Relaxed surfaces of Zr3Lu5Co16 (P3m1)

Miller indices refer to the conventional cell with roughly a = 4.9 Å, c = 16.3 Å. A slab's termination, or an adsorbate's site, needn't be the most stable one. Unless it was free, the lattice is the bulk crystal's, which may come from another functional.

A (0001) slab (32 Co, 10 Lu and 6 Zr atoms, net moment 40.3 μB), relaxed in r2SCAN with the first 22 atoms held:
48
Lattice="4.9335 0 0 0 8.545 0 0 0 31.6729" pbc="T T F"
Zr 0 0 12.338
Zr 2.467 4.272 12.338
Co 2.467 0.004 13.854
Co 1.237 2.134 13.854
Co 3.697 2.134 13.854
Co 0 4.276 13.854
Co 1.23 6.407 13.854
Co 3.703 6.407 13.854
Zr 0 0 15.343
Zr 2.467 4.272 15.343
Co 0 2.848 15.823
Co 2.467 7.121 15.823
Zr 2.467 1.424 16.377
Zr 0 5.697 16.377
Co 0 1.428 17.873
Co 1.23 3.558 17.873
Co 3.704 3.558 17.873
Co 2.467 5.701 17.873
Co 1.237 7.831 17.873
Co 3.697 7.831 17.873
Lu 2.467 1.424 19.45
Lu 0 5.697 19.45
Co 0 5.693 8.066
Lu 0 2.753 8.201
Lu 2.467 7.255 8.169
Co 1.292 4.948 9.749
Co 3.642 4.948 9.749
Co 0 7.226 9.736
Co 1.239 0.735 9.773
Co 3.694 0.735 9.773
Co 2.467 2.805 9.767
Lu 0 2.845 11.278
Lu 2.467 7.121 11.28
Co 0 5.689 11.838
Co 2.467 1.427 11.891
Co 0 2.821 19.947
Co 2.467 7.148 19.925
Lu 2.467 4.28 20.538
Lu 0 8.538 20.525
Co 1.173 2.191 22.068
Co 3.76 2.191 22.068
Co 0 4.349 22.09
Co 1.227 6.398 22.062
Co 3.706 6.398 22.062
Co 2.467 8.459 22.068
Lu 2.467 4.378 23.63
Lu 0 8.447 23.643
Co 2.467 1.441 23.777

A (0001) slab (16 Co, 5 Lu and 3 Zr atoms, net moment 20.1 μB), relaxed in r2SCAN with the first 10 atoms held:
24
Lattice="4.9335 0 0 -2.4667 4.2725 0 0 0 31.175" pbc="T T F"
Zr 0 0 12.338
Co 2.467 0.004 13.854
Co 1.237 2.134 13.854
Co 3.697 2.134 13.854
Zr 0 0 15.343
Co 0 2.848 15.823
Zr 2.467 1.424 16.377
Co 0 1.428 17.873
Co -1.23 3.558 17.873
Co 1.23 3.558 17.873
Co 2.467 1.424 7.947
Lu 0 2.848 8.128
Co 1.211 0.699 9.777
Co 3.722 0.699 9.777
Co 2.467 2.874 9.777
Lu 0 2.848 11.28
Co 2.467 1.424 11.867
Lu 2.467 1.424 19.436
Co 0 2.848 19.92
Lu 0 0 20.539
Co -1.227 2.14 22.087
Co 1.227 2.14 22.087
Co 0 4.265 22.087
Lu 0 0 23.596

A (10-10) slab (48 Co, 15 Lu and 9 Zr atoms, net moment 60.5 μB), relaxed in r2SCAN with the first 30 atoms held:
72
Lattice="4.9335 0 0 0 16.4329 0 0 0 28.0575" pbc="T T F"
Co 0 0.031 11.889
Zr 2.467 1.52 11.892
Lu 2.467 6.672 11.892
Co 0 8.203 11.895
Lu 2.467 9.733 11.892
Zr 2.467 14.948 11.892
Co 1.23 4.051 12.607
Co 3.704 4.051 12.607
Co 0 2.001 13.317
Co 0 6.158 13.317
Lu 0 10.793 13.317
Co 2.467 12.362 13.325
Lu 0 13.898 13.317
Co 1.237 0.031 14.031
Co 3.697 0.031 14.031
Co 1.232 8.203 14.028
Co 3.702 8.203 14.028
Zr 2.467 2.555 14.741
Co 0 4.051 14.737
Lu 2.467 5.628 14.741
Co 2.467 10.23 14.741
Co 2.467 14.465 14.741
Co 1.24 12.362 15.449
Co 3.693 12.362 15.449
Co 2.467 0.031 16.161
Zr 0 1.52 16.165
Lu 0 6.672 16.165
Co 2.467 8.203 16.167
Lu 0 9.733 16.165
Zr 0 14.948 16.165
Lu 0 6.39 7.466
Zr 0 1.421 7.833
Co 2.467 7.899 7.839
Co 1.233 3.911 8.439
Co 3.701 3.911 8.439
Co 2.467 5.96 8.948
Lu 2.467 10.681 8.862
Lu 2.467 14.112 8.88
Co 2.467 1.928 8.992
Co 0 12.361 9.279
Co 1.177 8.165 9.68
Co 3.756 8.165 9.68
Co 1.241 0.068 9.763
Co 3.692 0.068 9.763
Co 0 10.253 10.37
Co 0 14.475 10.393
Zr 0 2.564 10.517
Lu 0 5.638 10.463
Co 2.467 4.001 10.583
Co 1.295 12.377 11.165
Co 3.638 12.377 11.165
Co 1.18 4.081 16.9
Co 3.753 4.081 16.9
Co 0 12.386 17.475
Lu 2.467 13.889 17.543
Lu 2.467 10.79 17.615
Co 2.467 2.008 17.65
Co 2.467 6.227 17.745
Co 1.242 16.43 18.32
Co 3.691 16.43 18.32
Co 1.235 8.288 18.386
Co 3.698 8.288 18.386
Co 2.467 4.109 18.805
Zr 0 2.487 18.997
Co 0 10.259 19.102
Co 0 14.369 19.088
Lu 0 5.858 19.244
Co 1.22 12.341 19.648
Co 3.714 12.341 19.648
Zr 2.467 14.938 20.34
Co 0 16.333 20.27
Lu 2.467 9.807 20.498

A (10-11) slab (48 Co, 15 Lu and 9 Zr atoms, net moment 60.3 μB), relaxed in r2SCAN with the first 27 atoms held:
72
Lattice="4.9335 0 0 2.4667 16.9792 0 0 0 27.2872" pbc="T T F"
Co 2.467 10.529 11.376
Zr 2.467 16.301 11.397
Lu 4.933 12.017 11.755
Co 2.467 8.109 12.211
Co 1.237 1.591 12.725
Co 3.697 1.591 12.725
Lu 4.933 4.307 12.694
Co 4.933 16.407 12.896
Co 2.467 5.789 13.081
Co 3.697 14.321 13.092
Co 6.17 14.321 13.092
Co 2.467 12.208 13.276
Co 3.693 9.995 13.432
Co 6.174 9.995 13.432
Lu 4.933 7.269 13.464
Co 2.467 3.451 13.942
Zr 2.467 16.585 14.414
Co 2.467 1.054 14.787
Zr 4.933 12.317 14.776
Co 1.235 5.252 15.145
Co 3.698 5.252 15.145
Lu 2.467 7.938 15.109
Lu 4.933 2.58 15.187
Co 2.467 13.785 15.154
Co 4.933 9.454 15.511
Zr 4.933 15.225 15.532
Lu 2.467 10.942 15.89
Lu 2.467 12.8 7.579
Lu 2.467 5.319 8.31
Co 4.933 9.299 8.26
Co 1.188 2.712 8.776
Co 3.745 2.712 8.776
Co 4.933 6.994 8.897
Co 4.933 0.325 9.048
Co 3.673 15.149 9.022
Co 6.194 15.149 9.022
Lu 2.467 8.493 9.086
Co 4.933 13.102 9.059
Co 3.704 11.096 9.322
Co 6.163 11.096 9.322
Co 4.933 4.665 9.714
Zr 2.467 0.569 10.035
Zr 2.467 13.365 10.586
Co 4.933 2.125 10.722
Co 1.273 6.337 10.913
Co 3.661 6.337 10.913
Lu 4.933 9.014 10.94
Lu 2.467 3.635 10.99
Co 4.933 14.857 11.052
Co 4.933 7.065 16.412
Co 1.248 0.565 16.875
Co 3.685 0.565 16.875
Lu 2.467 3.221 16.908
Co 2.467 15.33 17.024
Co 3.68 13.249 17.228
Co 6.187 13.249 17.228
Co 4.933 4.793 17.271
Co 4.933 11.108 17.485
Co 3.759 8.942 17.596
Co 6.108 8.942 17.596
Lu 2.467 6.278 17.659
Co 4.933 2.272 18.215
Zr 4.933 15.678 18.446
Zr 2.467 11.138 18.942
Co 2.467 16.962 18.867
Co 1.238 4.248 19.162
Co 3.695 4.248 19.162
Co 4.933 12.785 19.186
Co 2.467 8.397 19.367
Lu 4.933 7.036 19.525
Zr 2.467 14.184 19.49
Lu 2.467 1.626 19.637

A (01-11) slab (48 Co, 15 Lu and 9 Zr atoms, net moment 60.3 μB), relaxed in r2SCAN with the first 26 atoms held:
72
Lattice="4.9335 0 0 -2.4667 16.9792 0 0 0 27.3486" pbc="T T F"
Zr 0 3.189 11.459
Lu 2.467 7.533 11.801
Co 2.467 13.4 11.755
Lu 0 11.88 12.142
Co 2.467 15.791 12.597
Zr 2.467 2.547 13.097
Co 1.23 5.175 13.152
Co 3.704 5.175 13.152
Co 0 7.393 13.309
Co 0 1.105 13.468
Co -1.232 9.552 13.482
Co 1.232 9.552 13.482
Co 2.467 11.693 13.662
Co -1.24 13.935 13.811
Co 1.24 13.935 13.811
Zr 0 16.618 13.853
Co 0 3.37 14.355
Lu 2.467 7.238 14.82
Co 0 5.711 15.213
Lu 0 11.57 15.166
Co 1.237 1.643 15.541
Co 3.697 1.643 15.541
Lu 2.467 15.959 15.496
Zr 2.467 4.264 15.594
Co 2.467 10.09 15.553
Co 0 14.475 15.89
Lu 0 6.484 7.625
Lu 2.467 10.687 7.88
Co 0 12.347 7.909
Co 0 14.757 8.711
Zr 0 1.566 8.924
Co 2.467 6.36 9.066
Co 1.192 4.214 9.164
Co 3.742 4.214 9.164
Co 2.467 0.058 9.32
Co 1.241 8.454 9.265
Co 3.693 8.454 9.265
Co 0 10.553 9.401
Zr 2.467 15.471 9.605
Co -1.301 12.822 9.67
Co 1.301 12.822 9.67
Co 2.467 2.284 10.109
Lu 0 6.211 10.657
Lu 2.467 10.486 10.97
Co 2.467 4.638 11.162
Lu 0 14.887 11.344
Co 1.211 0.582 11.364
Co 3.722 0.582 11.364
Co 0 9.033 11.439
Lu 0 8.614 16.045
Lu 2.467 12.985 16.353
Co 0 16.845 16.789
Zr 0 3.603 17.208
Co 1.188 6.273 17.296
Co 3.746 6.273 17.296
Co 2.467 2.12 17.581
Co 2.467 8.515 17.575
Co -1.293 10.704 17.708
Co 1.293 10.704 17.708
Co 0 12.99 17.899
Zr 0 0.656 17.953
Co -1.239 15.078 18.002
Co 1.239 15.078 18.002
Co 2.467 4.468 18.514
Co 2.467 6.759 19.156
Lu 0 8.531 19.216
Co 1.155 2.633 19.431
Co 3.778 2.633 19.431
Co 0 11.378 19.451
Lu 2.467 12.891 19.466
Zr 0 5.316 19.606
Lu 0 16.89 19.755
